Relaxed point defects in InNbO3BN (P3)

Each is one defect in a periodic cell, named by the atoms that it adds and removes. Nearby atoms may have rearranged, and its site needn't be the most stable one. Unless it was free, the lattice is the bulk crystal's, which may come from another functional.

One N vacancy (B16In16N15Nb16O48, net moment 1 μB), relaxed in r2SCAN:
111
Lattice="-10.2685 0 0 5.1342 -8.8927 0 -15.4027 8.8927 20.2531" pbc="T T T"
In -2.603 -4.453 1.037
In -7.734 -4.45 1.038
In -10.304 -0.003 1.036
In -5.17 -0.003 1.038
O -4.206 -7.297 2.538
O 0.929 -7.297 2.539
O -6.835 -6.083 2.541
O -1.698 -6.084 2.54
O -4.47 -4.415 2.539
O 0.669 -4.414 2.543
O -6.773 -2.853 2.542
O -1.638 -2.853 2.539
O -9.401 -1.638 2.538
O -4.268 -1.638 2.539
O -7.035 0.031 2.54
O -1.902 0.031 2.538
Nb -5.169 -5.933 3.432
Nb -0.033 -5.931 3.434
Nb -7.738 -1.487 3.433
Nb -2.602 -1.487 3.429
Nb -10.302 -2.967 3.864
Nb -5.169 -2.968 3.863
Nb -12.872 1.477 3.861
Nb -7.736 1.478 3.859
O -8.706 -6.061 4.764
O -3.569 -6.057 4.76
O -5.858 -4.485 4.764
O -0.726 -4.484 4.763
O -8.645 -2.804 4.763
O -3.509 -2.809 4.76
O -11.272 -1.609 4.76
O -6.136 -1.61 4.762
O -8.428 -0.037 4.76
O -3.295 -0.04 4.759
O -11.212 1.637 4.761
O -6.078 1.638 4.761
In -2.605 -4.453 6.245
In -10.303 0 6.244
In -5.168 -0.003 6.241
In -7.727 -4.457 6.259
B -6.396 -3.729 10.08
N -5.085 -3.009 10.116
B -12.758 -1.471 10.148
B -5.061 -1.494 10.131
N -14.039 -0.732 10.134
N -6.333 -0.745 10.148
B -14.024 0.767 10.13
N -15.309 1.494 10.146
N -12.723 1.545 10.116
B -12.755 3.041 10.08
B -11.482 -3.695 10.166
B -8.93 -3.681 10.162
B -3.775 -3.714 10.179
N -12.767 -2.957 10.158
N -7.637 -2.964 10.16
N -10.203 -2.946 10.168
B -10.195 -1.464 10.167
B -7.62 -1.477 10.166
N -11.476 -0.721 10.16
N -8.901 -0.739 10.166
B -8.885 0.737 10.194
B -6.322 0.741 10.16
B -11.459 0.764 10.179
N -7.602 1.481 10.192
B -15.319 2.975 10.166
B -7.599 2.964 10.194
N -16.598 3.715 10.166
N -14.039 3.733 10.162
N -10.167 1.478 10.259
N -8.883 3.703 10.261
B -10.092 2.918 10.492
In -10.308 2.97 13.938
In -12.867 -1.484 13.987
In -7.729 -1.484 13.988
In -15.435 2.96 13.989
O -9.606 -1.454 15.463
O -14.738 -1.447 15.47
O -17.03 0.117 15.472
O -11.9 0.124 15.458
O -14.529 1.321 15.47
O -9.385 1.308 15.455
O -17.311 2.992 15.459
O -12.182 2.996 15.451
O -19.595 4.577 15.453
O -14.467 4.569 15.463
O -17.09 5.767 15.461
O -11.954 5.766 15.459
Nb -18.003 1.475 16.366
Nb -12.865 1.482 16.362
Nb -20.563 5.926 16.365
Nb -15.434 5.925 16.369
Nb -15.432 -0.002 16.801
Nb -10.296 0 16.783
Nb -18.003 4.441 16.781
Nb -12.864 4.443 16.782
O -18.906 0.15 17.692
O -13.764 0.149 17.689
O -16.396 1.366 17.691
O -11.257 1.37 17.676
O -18.71 2.926 17.678
O -13.561 2.928 17.686
O -21.466 4.589 17.678
O -16.338 4.592 17.682
O -18.963 5.805 17.687
O -13.826 5.808 17.683
O -21.268 7.371 17.69
O -16.135 7.374 17.682
In -20.569 2.962 19.174
In -15.43 2.967 19.178
In -23.137 7.406 19.18
In -17.996 7.404 19.178
